Relaxed surfaces of Ho2PtZn (Fm-3m)

Miller indices refer to the conventional cell with roughly a = 7.0 Å. A slab's termination, or an adsorbate's site, needn't be the most stable one. Unless it was free, the lattice is the bulk crystal's, which may come from another functional.

A (110) slab with N added as an adsorbate (Ho6NPt3Zn3), relaxed in RPBE with the first 8 atoms held:
13
Lattice="5.0101 0 0 0 7.0853 0 0 0 20.3501" pbc="T T F"
Zn 0 3.543 6.143
Ho 2.505 1.755 6.446
Ho 2.505 5.331 6.446
Pt 0 0 6.799
Zn 2.505 0 8.925
Ho 0 1.822 8.925
Pt 2.505 3.543 8.925
Ho 0 5.263 8.925
Pt 0.136 0 11.054
Ho 2.552 1.801 11.561
Ho 2.552 5.284 11.561
Zn 0.105 3.543 11.726
N 1.878 3.543 12.533

A (110) slab with N added as an adsorbate (Ho6NPt3Zn3), relaxed in RPBE with the first 8 atoms held:
13
Lattice="5.0101 0 0 0 7.0853 0 0 0 20.3501" pbc="T T F"
Zn 0 3.543 6.143
Ho 2.505 1.755 6.446
Ho 2.505 5.331 6.446
Pt 0 0 6.799
Zn 2.505 0 8.925
Ho 0 1.822 8.925
Pt 2.505 3.543 8.925
Ho 0 5.263 8.925
Pt 0 0 11.053
Ho 2.505 1.777 11.549
Ho 2.505 5.309 11.549
Zn 0 3.543 11.887
N 2.505 3.543 12.639

A (110) slab with N added as an adsorbate (Ho6NPt3Zn3), relaxed in RPBE with the first 8 atoms held:
13
Lattice="5.0101 0 0 0 7.0853 0 0 0 20.3501" pbc="T T F"
Zn 0 3.543 6.143
Ho 2.505 1.755 6.446
Ho 2.505 5.331 6.446
Pt 0 0 6.799
Zn 2.505 0 8.925
Ho 0 1.822 8.925
Pt 2.505 3.543 8.925
Ho 0 5.263 8.925
N 1.084 3.544 10.551
Pt 4.676 0 11.082
Ho 2.098 1.758 11.493
Ho 2.099 5.328 11.493
Zn 4.443 3.543 11.742
